Relaxed surfaces of NbZrSi (I4/mmm)

Miller indices refer to the conventional cell with roughly a = 3.9 Å, c = 14.3 Å. A slab's termination, or an adsorbate's site, needn't be the most stable one. Unless it was free, the lattice is the bulk crystal's, which may come from another functional.

A (001) slab (4 Nb, 4 Si and 4 Zr atoms), relaxed in r2SCAN:
12
Lattice="3.8309 0 0 0 3.8309 0 0 0 27.6766" pbc="T T F"
Zr 0 0 7.717
Si 1.915 1.915 8.168
Nb 1.915 0 10.148
Nb 0 1.915 10.148
Si 1.915 1.915 12.13
Zr 0 0 12.74
Zr 1.915 1.915 14.937
Si 0 0 15.546
Nb 1.915 0 17.528
Nb 0 1.915 17.528
Si 0 0 19.509
Zr 1.915 1.915 19.96
